Relaxed crystal structures

Ce2MgNi2 (P4/mbm), relaxed in r2SCAN:
{"group": "P4/mbm", "cell": {"a": 7.573, "c": 3.549}, "sites": [["Ce", "4g", 0.1695, 0.6695, 0], ["Mg", "2b", 0, 0, 0.5], ["Ni", "4h", 0.3727, 0.8727, 0.5]]}

Mg2FeNi5B2 (P4/mbm), relaxed in r2SCAN:
{"group": "P4/mbm", "cell": {"a": 8.685, "c": 2.871}, "sites": [["Mg", "4g", 0.3226, 0.8226, 0], ["Fe", "2a", 0, 0, 0], ["Ni", "8j", 0.2227, 0.0684, 0.5], ["Ni", "2c", 0, 0.5, 0.5], ["B", "4g", 0.1212, 0.6212, 0]]}

Mg2FeRh5B2 (P4/mbm), relaxed in r2SCAN:
{"group": "P4/mbm", "cell": {"a": 9.319, "c": 2.91}, "sites": [["Mg", "4g", 0.3236, 0.8236, 0], ["Fe", "2a", 0, 0, 0], ["Rh", "8j", 0.2152, 0.0707, 0.5], ["Rh", "2c", 0, 0.5, 0.5], ["B", "4g", 0.1259, 0.6259, 0]]}

Mg3Co5B2 (Pbam), relaxed in r2SCAN:
{"group": "Pbam", "cell": {"a": 8.637, "b": 9.814, "c": 2.725}, "sites": [["Mg", "2a", 0, 0, 0], ["Mg", "4g", 0.2147, 0.3647, 0], ["Co", "2d", 0, 0.5, 0.5], ["Co", "4h", 0.0125, 0.7653, 0.5], ["Co", "4h", 0.2315, 0.12, 0.5], ["B", "4g", 0.0952, 0.6305, 0]]}

Mg2Co5BeB2 (P4/mbm), relaxed in r2SCAN:
{"group": "P4/mbm", "cell": {"a": 8.561, "c": 2.715}, "sites": [["Mg", "4g", 0.3245, 0.8245, 0], ["Be", "2a", 0, 0, 0], ["Co", "8j", 0.21, 0.0671, 0.5], ["Co", "2c", 0, 0.5, 0.5], ["B", "4g", 0.1259, 0.6259, 0]]}

Mg2MnRh5B2 (P4/mbm), relaxed in r2SCAN:
{"group": "P4/mbm", "cell": {"a": 9.389, "c": 2.912}, "sites": [["Mg", "4g", 0.3231, 0.8231, 0], ["Mn", "2a", 0, 0, 0], ["Rh", "8j", 0.2186, 0.0708, 0.5], ["Rh", "2c", 0, 0.5, 0.5], ["B", "4g", 0.1253, 0.6253, 0]]}

MgMn2Ga4 (P4/mbm), relaxed in r2SCAN:
{"group": "P4/mbm", "cell": {"a": 9.008, "c": 2.774}, "sites": [["Mn", "4h", 0.2977, 0.7977, 0.5], ["Ga", "8i", 0.2016, 0.0407, 0], ["Mg", "2d", 0, 0.5, 0]]}

Y2MgCo2 (P4/mbm), relaxed in r2SCAN:
{"group": "P4/mbm", "cell": {"a": 7.503, "c": 3.724}, "sites": [["Y", "4g", 0.1803, 0.6803, 0], ["Mg", "2b", 0, 0, 0.5], ["Co", "4h", 0.3933, 0.8933, 0.5]]}

Mg2CoRh5B2 (P4/mbm), relaxed in r2SCAN:
{"group": "P4/mbm", "cell": {"a": 9.308, "c": 2.903}, "sites": [["Mg", "4g", 0.3239, 0.8239, 0], ["Co", "2a", 0, 0, 0], ["Rh", "8j", 0.2151, 0.0712, 0.5], ["Rh", "2c", 0, 0.5, 0.5], ["B", "4g", 0.1265, 0.6265, 0]]}

Mg2CoPd5B2 (P4/mbm), relaxed in r2SCAN:
{"group": "P4/mbm", "cell": {"a": 9.271, "c": 3.1}, "sites": [["Mg", "4g", 0.3249, 0.8249, 0], ["Co", "2a", 0, 0, 0], ["Pd", "8j", 0.2152, 0.0728, 0.5], ["Pd", "2c", 0, 0.5, 0.5], ["B", "4g", 0.1271, 0.6271, 0]]}

Mg2FeIr5B2 (P4/mbm), relaxed in r2SCAN:
{"group": "P4/mbm", "cell": {"a": 9.374, "c": 2.92}, "sites": [["Mg", "4g", 0.3234, 0.8234, 0], ["Fe", "2a", 0, 0, 0], ["Ir", "8j", 0.2142, 0.071, 0.5], ["Ir", "2c", 0, 0.5, 0.5], ["B", "4g", 0.1259, 0.6259, 0]]}

LiY4MgCo4 (P4/mbm), relaxed in r2SCAN:
{"group": "P4/mbm", "cell": {"a": 7.541, "c": 7.317}, "sites": [["Y", "8k", 0.1787, 0.6787, 0.2528], ["Mg", "2a", 0, 0, 0], ["Li", "2b", 0, 0, 0.5], ["Co", "4g", 0.3892, 0.8892, 0], ["Co", "4h", 0.3966, 0.8966, 0.5]]}
